Relaxed point defects in Hf3ZrN4 (P63/mmc)

Each is one defect in a periodic cell, named by the atoms that it adds and removes. Nearby atoms may have rearranged, and its site needn't be the most stable one. Unless it was free, the lattice is the bulk crystal's, which may come from another functional.

One interstitial Se atom (Hf42N56SeZr14), relaxed in r2SCAN with the lattice free:
113
Lattice="6.4397 5.5739 -0.0012 1.6102 -8.3611 0.0022 -0.0006 0.0054 -21.3523" pbc="T T T"
N 4.751 -0.834 -20.158
N 3.289 1.948 -20.153
N 1.618 -6.447 -20.139
N 3.207 -3.702 -20.11
N 6.485 -3.724 -20.09
N 1.576 -0.937 -20.09
N 6.453 1.899 -20.074
Hf 6.265 -1.78 -19.003
Hf 1.776 1.017 -19.007
Hf 1.629 -4.689 -18.753
Hf 4.82 -4.57 -18.794
Hf 3.217 -1.821 -18.796
Hf 4.83 0.941 -18.775
Hf 6.445 3.572 -18.582
N 1.808 -2.889 -17.619
N 4.621 2.701 -17.606
Se 1.609 -8.089 -17.485
N 3.24 -5.529 -17.515
N 4.824 -2.762 -17.511
N 3.223 0.019 -17.515
N 6.422 0.04 -17.504
N 6.442 3.713 -16.388
Zr 3.222 -3.692 -16.012
Zr 6.285 -3.745 -15.977
Zr 1.764 -0.947 -15.974
Zr 4.837 -0.919 -16.022
Zr 6.418 1.79 -15.996
Zr 3.193 1.876 -16.026
Zr 1.614 -6.31 -15.816
N 3.239 -5.526 -14.504
N 1.652 -2.773 -14.463
N 4.822 -2.755 -14.493
N 3.236 0.036 -14.499
N 6.42 0.026 -14.47
N 4.783 2.784 -14.482
N 1.613 -8.295 -14.421
Hf 4.81 -4.628 -13.274
Hf 3.24 -1.829 -13.273
Hf 6.439 -1.829 -13.266
Hf 1.613 0.964 -13.269
Hf 4.826 0.952 -13.284
Hf 6.443 3.757 -13.277
Hf 1.621 -4.601 -13.244
N 1.61 -6.482 -11.967
N 3.222 -3.672 -11.97
N 6.441 -3.689 -11.983
N 1.609 -0.898 -11.984
N 4.834 -0.898 -11.96
N 3.228 1.89 -11.976
N 6.435 1.899 -11.985
Hf 3.214 0.035 -10.651
Hf 1.614 -8.332 -10.64
Hf 3.222 -5.538 -10.639
Hf 1.611 -2.758 -10.644
Hf 4.834 -2.765 -10.647
Hf 6.442 0.042 -10.647
Hf 4.834 2.819 -10.646
N 1.608 -4.615 -9.319
N 4.834 -4.611 -9.321
N 3.228 -1.82 -9.324
N 6.437 -1.822 -9.324
N 1.611 0.959 -9.324
N 4.829 0.952 -9.324
N 6.442 3.75 -9.326
Hf 1.614 -6.472 -8.042
Hf 3.219 -3.685 -8.043
Hf 6.441 -3.686 -8.039
Hf 1.608 -0.899 -8.039
Hf 4.832 -0.896 -8.032
Hf 3.223 1.894 -8.047
Hf 6.442 1.893 -8.043
N 1.612 -8.326 -6.797
N 3.222 -5.543 -6.799
N 1.612 -2.755 -6.796
N 4.832 -2.754 -6.799
N 3.22 0.033 -6.804
N 6.443 0.033 -6.802
N 4.829 2.817 -6.8
Zr 1.614 -4.612 -5.364
Zr 4.83 -4.611 -5.364
Zr 3.221 -1.826 -5.364
Zr 6.44 -1.825 -5.363
Zr 1.611 0.962 -5.364
Zr 4.833 0.961 -5.363
Zr 6.439 3.748 -5.367
N 1.611 -8.328 -3.93
N 3.221 -5.539 -3.934
N 1.613 -2.754 -3.92
N 4.834 -2.751 -3.926
N 3.225 0.032 -3.934
N 6.434 0.032 -3.933
N 4.834 2.822 -3.927
Hf 1.605 -6.462 -2.698
Hf 3.232 -3.686 -2.691
Hf 6.449 -3.682 -2.698
Hf 1.61 -0.889 -2.71
Hf 4.823 -0.897 -2.687
Hf 3.219 1.896 -2.714
Hf 6.448 1.886 -2.705
N 1.601 -4.6 -1.4
N 4.843 -4.607 -1.412
N 3.194 -1.829 -1.418
N 6.448 -1.834 -1.424
N 1.611 0.95 -1.422
N 4.845 0.986 -1.42
N 6.449 3.749 -1.398
Hf 3.22 -5.541 -0.104
Hf 4.824 -2.741 -0.086
Hf 3.242 0.028 -0.099
Hf 6.442 0.018 -0.081
Hf 4.818 2.837 -0.053
Hf 1.608 -8.322 -0.043
Hf 1.616 -2.75 -0.049
